Relaxed point defects in BiInS3 (P21/m)

Each is one defect in a periodic cell, named by the atoms that it adds and removes. Nearby atoms may have rearranged, and its site needn't be the most stable one. Unless it was free, the lattice is the bulk crystal's, which may come from another functional.

One S vacancy (Bi12In12S35), relaxed in HSE06+D3(BJ):
59
Lattice="-5.973 0 -9.4757 0 -11.5475 0 -6.8568 0 9.7503" pbc="T T T"
S -6.461 -8.655 -8.037
S -6.481 -4.811 -8.027
S -6.461 -0.968 -8.037
Bi -5.392 -10.585 -6.106
Bi -5.378 -6.731 -6.109
Bi -5.378 -2.892 -6.109
S -7.803 -10.585 -4.842
S -7.796 -6.743 -4.845
S -7.796 -2.88 -4.845
S -4.52 -8.674 -4.494
S -4.539 -4.811 -4.497
S -4.52 -0.949 -4.494
Bi -6.957 -8.664 -3.224
Bi -6.971 -4.811 -3.215
Bi -6.957 -0.959 -3.224
S -2.725 -4.811 -1.355
S -5.916 -10.585 -1.294
S -9.089 -8.67 -1.259
S -2.7 -8.679 -1.326
S -5.912 -6.735 -1.295
S -5.912 -2.888 -1.295
S -9.089 -0.952 -1.259
S -2.7 -0.944 -1.326
S -9.055 -4.811 -1.247
In -1.657 -6.735 -0.018
In -1.657 -2.888 -0.018
In -8.059 -10.585 0.14
In -1.707 -10.585 0.076
In -8.062 -6.75 0.139
In -8.062 -2.873 0.139
In -11.21 -8.654 0.21
In -4.781 -8.665 0.2
In -11.25 -4.811 0.153
In -4.771 -4.811 0.184
In -11.21 -0.969 0.21
In -4.781 -0.958 0.2
S -3.722 -6.738 1.528
S -3.722 -2.885 1.528
S -10.165 -10.585 1.617
S -3.826 -10.585 1.601
S -6.95 -8.638 1.615
S -10.201 -6.71 1.552
S -10.201 -2.912 1.552
S -6.95 -0.985 1.615
S -6.904 -4.811 1.65
Bi -5.851 -6.737 3.533
Bi -5.851 -2.885 3.533
Bi -6.04 -10.585 3.708
S -8.291 -6.785 4.625
S -8.291 -2.838 4.625
S -5.103 -8.7 5.241
S -5.1 -4.811 5.203
S -5.103 -0.923 5.241
Bi -7.528 -8.782 6.307
Bi -7.57 -4.811 6.284
Bi -7.528 -0.841 6.307
S -6.432 -6.755 8.174
S -6.432 -2.868 8.174
S -6.415 -10.585 8.266
